Relaxed structures: Pnna GeAsSe(001) on Fm-3m Rb2TeCl6(100)

2 cells of GeAsSe(001) on 2 of Rb2TeCl6(100), with [010] along [001]; the film is strained by −0.4% and −0.4% in the plane and +0.6% along its normal. The learned potential PET-MAD placed the film on the substrate, for up to three pairs of terminations. DFT then relaxed up to 6 Å on each side of the interface, with the rest of the substrate held and the rest of the film rigid, and the same atoms of each slab alone.

The interface (32 As, 48 Cl, 32 Ge, 16 Rb, 32 Se and 8 Te atoms), relaxed in r2SCAN+rVV10:
168
Lattice="7.1728 7.1728 0 -7.1728 7.1728 0 0 0 57.6" pbc="T T F"
Cl -3.59 3.591 6.688
Cl 3.582 3.591 6.688
Rb -3.59 7.176 7.287
Rb 3.583 7.176 7.287
Te -3.585 3.587 9.284
Te 3.588 3.586 9.284
Cl -5.371 5.398 9.389
Cl -1.799 5.399 9.385
Cl 1.802 5.398 9.389
Cl 5.374 5.399 9.385
Cl -5.376 8.945 9.384
Cl -1.8 8.941 9.385
Cl 1.797 8.945 9.384
Cl 5.373 8.941 9.385
Cl -3.584 3.584 11.821
Cl -3.584 10.756 11.821
Rb 0.004 3.582 11.868
Cl 0 7.171 11.906
Rb 0.004 10.755 11.868
Cl 0 14.344 11.906
Rb -3.586 7.17 11.954
Rb 3.587 7.17 11.954
Te 0 0 14.458
Cl -1.796 1.796 14.458
Cl 1.796 1.796 14.458
Cl -5.376 5.376 14.458
Cl -1.796 5.376 14.458
Cl 1.796 5.376 14.458
Cl 5.376 5.376 14.458
Te 0 7.173 14.458
Cl -1.796 8.969 14.458
Cl 1.796 8.969 14.458
Cl 0 0 16.998
Cl -3.586 3.586 16.989
Rb 0 3.586 16.994
Cl 3.586 3.586 16.989
Rb -3.586 7.173 16.994
Cl 0 7.173 16.998
Rb 3.586 7.173 16.994
Rb 0 10.759 16.994
Cl -1.79 1.79 19.53
Cl 1.79 1.79 19.53
Te -3.586 3.586 19.53
Te 3.586 3.586 19.53
Cl -5.383 5.383 19.53
Cl -1.79 5.383 19.53
Cl 1.79 5.383 19.53
Cl 5.383 5.383 19.53
Cl -1.79 8.963 19.53
Cl 1.79 8.963 19.53
Rb -0.006 10.731 22.015
Cl -0.04 0.052 22.1
Cl -3.561 3.578 22.071
Rb 0.001 3.606 22.068
Cl 3.57 3.593 22.07
Cl 0 7.116 22.117
Rb -3.564 7.162 22.113
Rb 3.554 7.178 22.128
Cl 1.768 12.522 24.447
Cl 5.372 5.372 24.517
Cl -1.796 8.982 24.524
Cl -1.774 1.815 24.633
Cl -5.377 8.966 24.562
Cl 1.779 8.989 24.553
Te -0.004 14.34 24.6
Cl -1.773 5.343 24.662
Cl 1.796 5.372 24.659
Te -0.009 7.175 24.66
Rb -0.019 10.784 26.642
Rb 0.106 3.531 26.789
Cl -0.051 7.311 27.215
Cl 0.046 14.224 27.215
Se -1.778 5.001 29.631
Se 1.805 5.888 29.643
Se -5.316 8.499 29.632
Se -1.812 9.454 29.665
As 5.379 5.947 29.892
As 5.364 8.41 29.877
As 1.817 9.556 29.914
As 1.798 12.016 29.915
Ge 0.014 5.424 31.104
Ge -3.588 9.013 31.149
Ge 0.162 1.653 31.275
Ge -3.425 5.249 31.329
Ge 3.442 5.554 31.338
Ge -0.139 9.155 31.326
Ge 3.611 8.983 31.515
Ge -0.003 12.579 31.505
As 0.544 3.613 32.701
As -3.012 7.21 32.738
As -0.546 7.194 32.733
As 3.006 3.612 32.761
Se -3.087 3.587 32.988
Se -6.688 7.186 32.967
Se 3.096 7.227 32.996
Se -0.471 10.815 32.993
Se -1.331 1.784 35.625
Se -4.918 5.37 35.625
Se 4.908 5.434 35.627
Se 1.322 9.021 35.627
As -1.241 5.404 35.863
As 1.228 5.408 35.855
As -4.827 8.991 35.863
As -2.358 8.994 35.855
Ge 5.379 7.195 37.123
Ge 1.793 10.781 37.123
Ge -1.635 3.451 37.293
Ge -5.221 7.037 37.293
Ge 1.634 7.354 37.292
Ge -1.952 10.941 37.292
Ge 1.792 3.619 37.459
Ge -1.794 7.205 37.459
As 3.581 7.76 38.729
As 3.592 10.227 38.729
As -0.006 11.346 38.729
As 0.005 13.814 38.729
Se 0.042 3.12 38.954
Se 3.547 4.11 38.953
Se -3.544 6.707 38.954
Se -0.04 7.697 38.953
Se -1.752 4.915 41.589
Se 1.754 5.905 41.596
Se -5.338 8.501 41.589
Se -1.833 9.491 41.596
As 5.369 5.967 41.812
As 5.381 8.437 41.813
As 1.783 9.554 41.812
As 1.794 12.024 41.813
Ge -0.001 5.404 43.086
Ge -3.588 8.99 43.086
Ge 0.156 1.656 43.248
Ge -3.43 5.242 43.248
Ge 3.429 5.563 43.256
Ge -0.157 9.149 43.256
Ge 3.58 8.988 43.416
Ge -0.007 12.574 43.416
As 0.555 3.606 44.682
As 3.023 3.613 44.686
As -3.031 7.193 44.682
As -0.563 7.199 44.686
Se -3.128 3.575 44.914
Se -6.714 7.161 44.914
Se 3.117 7.231 44.919
Se -0.47 10.817 44.919
Se -1.302 1.79 47.559
Se -4.888 5.376 47.559
Se 4.883 5.436 47.556
Se 1.297 9.023 47.556
As -1.243 5.404 47.831
As 1.23 5.41 47.825
As -4.829 8.99 47.831
As -2.357 8.997 47.825
Ge 5.377 7.199 49.035
Ge 1.79 10.786 49.035
Ge -1.632 3.442 49.24
Ge -5.218 7.028 49.24
Ge 1.626 7.372 49.236
Ge -1.961 10.958 49.236
Ge 1.788 3.617 49.427
Ge -1.798 7.203 49.427
As 3.591 7.762 50.646
As 3.576 10.218 50.646
As 0.005 11.348 50.646
As -0.01 13.805 50.646
Se 0.028 3.15 50.917
Se 3.553 4.075 50.914
Se -3.558 6.737 50.917
Se -0.034 7.661 50.914

The strained slab of Pnna GeAsSe(001) alone (32 As, 32 Ge and 32 Se atoms), relaxed in r2SCAN+rVV10:
96
Lattice="7.1728 7.1728 0 -7.1728 7.1728 0 0 0 34.56" pbc="T T F"
Se -1.774 4.931 6.64
Se 1.773 5.876 6.641
Se -5.359 8.518 6.641
Se -1.813 9.463 6.641
As 5.39 5.965 6.911
As 5.368 8.423 6.91
As 1.803 9.552 6.91
As 1.782 12.01 6.909
Ge -0.001 5.404 8.116
Ge -3.586 8.99 8.117
Ge 0.155 1.656 8.314
Ge -3.432 5.242 8.315
Ge 3.43 5.563 8.316
Ge -0.156 9.149 8.317
Ge 3.586 8.987 8.522
Ge 0 12.574 8.522
As 0.56 3.616 9.726
As 3.024 3.603 9.728
As -3.026 7.202 9.726
As -0.562 7.19 9.728
Se -3.101 3.589 9.991
Se -6.687 7.176 9.991
Se 3.1 7.215 9.995
Se -0.486 10.802 9.994
Se -1.33 1.78 12.635
Se -4.916 5.367 12.635
Se 4.909 5.431 12.637
Se 1.323 9.017 12.637
As -1.24 5.401 12.873
As 1.23 5.404 12.865
As -4.826 8.988 12.873
As -2.357 8.991 12.865
Ge 5.381 7.191 14.133
Ge 1.794 10.778 14.133
Ge -1.633 3.447 14.303
Ge -5.22 7.034 14.303
Ge 1.636 7.351 14.302
Ge -1.951 10.937 14.302
Ge 1.794 3.615 14.469
Ge -1.793 7.202 14.469
As 3.582 7.757 15.739
As 3.593 10.224 15.739
As -0.004 11.343 15.739
As 0.007 13.81 15.739
Se 0.043 3.117 15.964
Se 3.548 4.107 15.964
Se -3.543 6.704 15.964
Se -0.038 7.693 15.964
Se -1.751 4.911 18.599
Se 1.755 5.902 18.606
Se -5.337 8.498 18.599
Se -1.831 9.488 18.606
As 5.37 5.964 18.822
As 5.382 8.434 18.823
As 1.784 9.55 18.822
As 1.795 12.02 18.823
Ge 0 5.4 20.096
Ge -3.586 8.987 20.096
Ge 0.158 1.653 20.258
Ge -3.429 5.239 20.258
Ge 3.431 5.56 20.266
Ge -0.156 9.146 20.266
Ge 3.581 8.985 20.426
Ge -0.005 12.571 20.426
As 0.556 3.603 21.692
As 3.024 3.61 21.696
As -3.03 7.189 21.692
As -0.562 7.196 21.696
Se -3.126 3.572 21.924
Se -6.713 7.158 21.924
Se 3.118 7.228 21.929
Se -0.468 10.814 21.929
Se -1.301 1.787 24.569
Se -4.887 5.373 24.569
Se 4.885 5.433 24.566
Se 1.298 9.019 24.566
As -1.242 5.401 24.841
As 1.231 5.407 24.836
As -4.828 8.987 24.841
As -2.355 8.993 24.836
Ge 5.378 7.196 26.045
Ge 1.792 10.782 26.045
Ge 1.627 7.369 26.246
Ge -1.959 10.955 26.246
Ge -1.631 3.439 26.25
Ge -5.217 7.025 26.25
Ge 1.789 3.614 26.437
Ge -1.797 7.2 26.437
As 3.593 7.759 27.656
As 3.578 10.215 27.656
As 0.006 11.345 27.656
As -0.009 13.801 27.656
Se 0.03 3.147 27.927
Se 3.554 4.072 27.924
Se -3.557 6.733 27.927
Se -0.032 7.658 27.924
